Relaxed structures: Pbcn MgTe2O5(110) on Cmcm InVO4(010)

1 cell of MgTe2O5(110) on 2 of InVO4(010), with [001] along [100]; the film is strained by +3.4% and −3.2% in the plane and +0.4% along its normal. The learned potential PET-MAD placed the film on the substrate, for up to three pairs of terminations. DFT then relaxed up to 6 Å on each side of the interface, with the rest of the substrate held and the rest of the film rigid, and the same atoms of each slab alone.

The interface (20 In, 16 Mg, 160 O, 32 Te and 20 V atoms), relaxed in r2SCAN+rVV10:
248
Lattice="5.7511 0 0 0 13.2416 0 0 0 60.48" pbc="T T F"
O 2.882 3.614 7.587
O 2.884 6.29 7.561
O 2.882 10.235 7.587
O 2.884 12.911 7.561
V 2.873 4.961 8.469
V 2.873 11.582 8.469
O 1.307 4.968 9.487
O 4.421 4.967 9.511
O 1.307 11.589 9.487
O 4.421 11.588 9.511
O 4.396 1.655 9.848
In 5.743 3.351 9.8
In 5.741 6.582 9.799
O 4.396 8.276 9.848
In 5.743 9.972 9.8
In 5.741 13.203 9.799
O 1.34 1.654 9.851
O 1.34 8.275 9.851
V 2.869 1.656 10.807
V 2.869 8.277 10.807
O 2.873 0.321 11.789
O 2.871 2.993 11.788
O 2.873 6.942 11.789
O 2.871 9.613 11.788
O 0.002 3.579 11.905
O 0.001 6.355 11.904
O 0.002 10.2 11.905
O 0.001 12.976 11.904
V 0.001 4.967 12.81
V 0.001 11.588 12.81
O 1.476 4.966 13.762
O 4.275 4.966 13.762
O 1.476 11.586 13.762
O 4.275 11.586 13.762
In 2.876 0 13.945
In 2.876 3.31 13.945
In 2.876 6.621 13.945
In 2.876 9.931 13.945
O 1.476 1.655 14.128
O 4.275 1.655 14.128
O 1.476 8.276 14.128
O 4.275 8.276 14.128
V 0 1.655 15.107
V 0 8.276 15.107
O 0 0.284 16.055
O 0 3.027 16.055
O 2.876 3.594 16.059
O 2.876 6.337 16.059
O 0 6.905 16.055
O 0 9.647 16.055
O 2.876 10.215 16.059
O 2.876 12.958 16.059
V 2.876 4.966 17.006
V 2.876 11.586 17.006
O 1.4 4.966 17.985
O 4.351 4.966 17.985
O 1.4 11.586 17.985
O 4.351 11.586 17.985
In 0 0 18.168
In 0 3.31 18.168
In 0 6.621 18.168
In 0 9.931 18.168
O 1.4 1.655 18.352
O 4.351 1.655 18.352
O 1.4 8.276 18.352
O 4.351 8.276 18.352
V 2.876 1.655 19.331
V 2.876 8.276 19.331
O 2.876 0.284 20.278
O 2.876 3.027 20.278
O 0 3.594 20.282
O 0 6.337 20.282
O 2.876 6.905 20.278
O 2.876 9.647 20.278
O 0 10.215 20.282
O 0 12.958 20.282
V 0 4.966 21.229
V 0 11.586 21.229
O 1.476 4.966 22.208
O 4.275 4.966 22.208
O 1.476 11.586 22.208
O 4.275 11.586 22.208
In 2.876 0 22.391
In 2.876 3.31 22.391
In 2.876 6.621 22.391
In 2.876 9.931 22.391
O 1.476 1.655 22.575
O 4.275 1.655 22.575
O 1.476 8.276 22.575
O 4.275 8.276 22.575
V 0.005 1.658 23.551
V 5.746 8.278 23.551
O 0.058 0.302 24.506
O 0.023 3.041 24.465
O 2.86 3.637 24.505
O 2.852 6.351 24.51
O 5.694 6.923 24.506
O 5.729 9.662 24.464
O 2.892 10.258 24.505
O 2.9 12.972 24.51
V 2.846 4.992 25.46
V 2.906 11.613 25.46
O 1.359 4.973 26.43
O 4.342 4.976 26.419
O 1.411 11.597 26.419
O 4.394 11.594 26.429
In 0.058 0.028 26.629
O 4.351 1.638 26.618
In 5.701 3.336 26.575
In 5.695 6.649 26.629
O 1.403 8.258 26.617
In 0.052 9.957 26.575
O 1.323 1.759 27.017
O 4.43 8.38 27.017
V 2.96 1.484 27.748
V 2.793 8.105 27.748
O 2.853 6.548 28.208
O 2.902 13.168 28.209
O 0.147 3.723 28.746
O 5.606 10.343 28.745
O 0.235 6.545 28.8
O 5.518 13.166 28.8
O 3.516 2.451 28.985
O 2.237 9.072 28.984
Mg 5.437 1.893 29.57
Te 1.158 5.089 29.571
Mg 0.317 8.513 29.569
Te 4.595 11.71 29.571
O 1.45 1.455 30.381
O 4.303 8.076 30.379
O 0.218 5.123 31.242
O 5.535 11.744 31.242
O 5.002 2.427 31.447
O 0.75 9.047 31.446
Te 4.203 4.077 31.756
Te 1.549 10.698 31.755
Te 1.418 1.474 32.194
Te 4.335 8.095 32.192
O 2.803 0.056 32.312
O 2.949 6.676 32.308
O 2.453 3.031 32.554
O 3.301 9.652 32.552
Te 4.267 0.202 33.628
O 4.616 4.151 33.566
Te 1.487 6.821 33.624
O 1.137 10.77 33.565
O 1.813 5.215 34.5
O 3.94 11.836 34.5
Mg 2.897 3.479 34.567
Mg 2.857 10.101 34.564
O 3.289 1.384 34.733
O 2.47 8.003 34.727
O 5.341 6.549 35.068
O 0.413 13.168 35.068
Mg 0.004 4.48 35.268
Mg 5.748 11.1 35.268
O 1.133 2.762 35.408
O 4.619 9.383 35.409
Te 1.444 1.068 36.156
O 4.004 3.917 36.191
Te 4.304 7.688 36.152
O 1.749 10.536 36.19
O 0.459 4.934 37.308
O 5.298 11.563 37.306
O 0.015 1.312 37.522
O 5.733 7.931 37.522
Te 1.391 6.513 37.765
Te 4.356 13.132 37.766
Te 4.269 3.834 38.02
Te 1.487 10.452 38.018
O 2.855 2.419 38.259
O 2.9 9.04 38.261
O 3.332 5.409 38.476
O 2.425 12.028 38.475
Te 1.43 2.663 39.631
O 1.13 6.434 39.594
Te 4.325 9.287 39.634
O 4.622 13.055 39.596
O 1.742 0.969 40.377
O 4.01 7.59 40.375
Mg 2.883 5.873 40.517
Mg 2.87 12.495 40.52
O 2.47 3.801 40.714
O 3.289 10.424 40.72
O 5.341 2.347 41.054
O 0.413 8.967 41.054
Mg 0.004 0.278 41.255
Mg 5.748 6.898 41.254
O 4.619 5.182 41.395
O 1.133 11.802 41.395
Te 4.304 3.487 42.139
Te 1.444 10.108 42.143
O 1.749 6.334 42.176
O 4.004 12.957 42.178
O 0.459 0.733 43.295
O 5.298 7.361 43.292
O 5.733 3.73 43.509
O 0.015 10.352 43.509
Te 1.391 2.311 43.751
Te 4.356 8.931 43.753
Te 1.487 6.251 44.005
Te 4.269 12.874 44.007
O 2.9 4.839 44.247
O 2.855 11.459 44.246
O 3.332 1.208 44.463
O 2.425 7.827 44.462
O 1.13 2.232 45.581
Te 4.325 5.085 45.621
O 4.622 8.854 45.582
Te 1.43 11.703 45.618
O 4.01 3.388 46.361
O 1.742 10.009 46.364
Mg 2.883 1.672 46.504
Mg 2.87 8.294 46.507
O 3.289 6.223 46.706
O 2.47 12.841 46.7
O 0.413 4.766 47.041
O 5.341 11.388 47.041
Mg 5.748 2.697 47.241
Mg 0.004 9.318 47.242
O 4.665 0.93 47.319
O 1.088 7.551 47.32
Te 4.307 12.535 48.149
O 1.772 2.068 48.201
Te 1.441 5.915 48.152
O 3.981 8.692 48.2
O 5.364 3.142 49.202
O 0.392 9.758 49.203
O 0.002 6.081 49.527
O 5.74 12.7 49.532
Te 4.387 4.661 49.758
Te 1.359 11.285 49.758
Te 1.4 2.03 50.028
Te 4.353 8.653 50.028
O 3.061 0.829 50.388
O 2.7 7.441 50.384
O 2.224 3.65 50.507
O 3.524 10.268 50.509
O 4.675 4.433 51.563
O 1.076 11.059 51.564
Te 3.976 0.832 52.124
Te 1.774 7.45 52.117
Mg 2.906 4.05 52.351
Mg 2.843 10.671 52.351
O 2.396 5.868 52.838
O 3.355 12.488 52.836
O 2.911 2.149 52.916
O 2.831 8.77 52.913

The strained slab of Pbcn MgTe2O5(110) alone (16 Mg, 80 O and 32 Te atoms), relaxed in r2SCAN+rVV10:
128
Lattice="5.7511 0 0 0 13.2416 0 0 0 38.4" pbc="T T F"
O 0.088 4.02 7.18
O 5.662 10.642 7.181
O 5.296 0.283 7.269
O 0.456 6.904 7.269
Mg 0.049 2.114 7.74
Mg 5.703 8.735 7.739
Te 1.113 5.344 7.983
Te 4.638 11.966 7.984
O 1.804 1.719 8.553
O 3.949 8.34 8.552
O 5.08 2.532 9.569
O 0.672 9.154 9.568
O 0.189 5.335 9.699
O 5.564 11.957 9.699
Te 4.274 4.141 10.06
Te 1.478 10.763 10.059
Te 1.529 1.516 10.353
Te 4.224 8.137 10.352
O 2.874 0.095 10.571
O 2.879 6.715 10.568
O 2.503 3.035 10.889
O 3.251 9.657 10.887
Te 4.313 0.25 11.942
O 4.66 4.102 11.877
Te 1.441 6.869 11.938
O 1.092 10.721 11.877
O 1.799 5.243 12.77
O 3.953 11.864 12.771
Mg 2.897 3.49 12.869
Mg 2.856 10.112 12.867
O 3.288 1.397 13.043
O 2.469 8.016 13.037
O 5.34 6.562 13.378
O 0.413 13.181 13.378
Mg 0.003 4.493 13.578
Mg 5.748 11.113 13.578
O 1.133 2.775 13.718
O 4.619 9.396 13.719
Te 1.444 1.081 14.466
O 4.004 3.93 14.501
Te 4.304 7.701 14.462
O 1.748 10.549 14.499
O 0.459 4.947 15.618
O 5.298 11.576 15.615
O 0.015 1.325 15.832
O 5.733 7.944 15.832
Te 1.391 6.526 16.075
Te 4.356 13.145 16.076
Te 4.268 3.847 16.33
Te 1.487 10.465 16.328
O 2.855 2.432 16.569
O 2.9 9.053 16.571
O 3.331 5.422 16.786
O 2.425 12.041 16.785
Te 1.429 2.676 17.941
O 1.129 6.447 17.904
Te 4.325 9.3 17.944
O 4.621 13.068 17.906
O 1.742 0.982 18.687
O 4.009 7.603 18.684
Mg 2.883 5.886 18.827
Mg 2.87 12.508 18.83
O 2.469 3.814 19.024
O 3.288 10.437 19.029
O 5.34 2.36 19.364
O 0.413 8.98 19.364
Mg 0.003 0.291 19.565
Mg 5.748 6.911 19.564
O 4.619 5.195 19.705
O 1.133 11.815 19.705
Te 4.304 3.5 20.449
O 1.748 6.347 20.486
Te 1.444 10.121 20.453
O 4.004 12.97 20.488
O 0.459 0.746 21.605
O 5.298 7.374 21.602
O 5.733 3.743 21.819
O 0.015 10.365 21.819
Te 1.391 2.324 22.061
Te 4.356 8.944 22.063
Te 1.487 6.264 22.315
Te 4.268 12.887 22.317
O 2.9 4.852 22.557
O 2.855 11.472 22.555
O 3.331 1.221 22.773
O 2.425 7.84 22.771
O 1.129 2.245 23.891
Te 4.325 5.098 23.931
O 4.621 8.867 23.892
Te 1.429 11.716 23.927
O 4.009 3.401 24.671
O 1.742 10.022 24.674
Mg 2.883 1.685 24.814
Mg 2.87 8.307 24.816
O 3.288 6.236 25.016
O 2.469 12.854 25.01
O 0.413 4.779 25.351
O 5.34 11.401 25.351
O 4.665 0.943 25.629
Mg 5.748 2.71 25.551
O 1.087 7.564 25.63
Mg 0.003 9.331 25.552
O 1.772 2.081 26.511
Te 1.44 5.928 26.462
O 3.98 8.705 26.51
Te 4.306 12.548 26.458
O 5.364 3.155 27.512
O 0.392 9.771 27.513
O 0.002 6.094 27.837
O 5.74 12.713 27.841
Te 4.386 4.674 28.068
Te 1.359 11.298 28.068
Te 1.4 2.043 28.338
Te 4.353 8.666 28.338
O 3.06 0.842 28.698
O 2.7 7.454 28.694
O 2.224 3.663 28.817
O 3.523 10.281 28.819
O 4.675 4.446 29.873
O 1.076 11.072 29.874
Te 3.975 0.845 30.434
Te 1.774 7.463 30.426
Mg 2.906 4.063 30.661
Mg 2.843 10.684 30.661
O 2.395 5.881 31.148
O 3.355 12.501 31.146
O 2.911 2.162 31.226
O 2.83 8.783 31.223
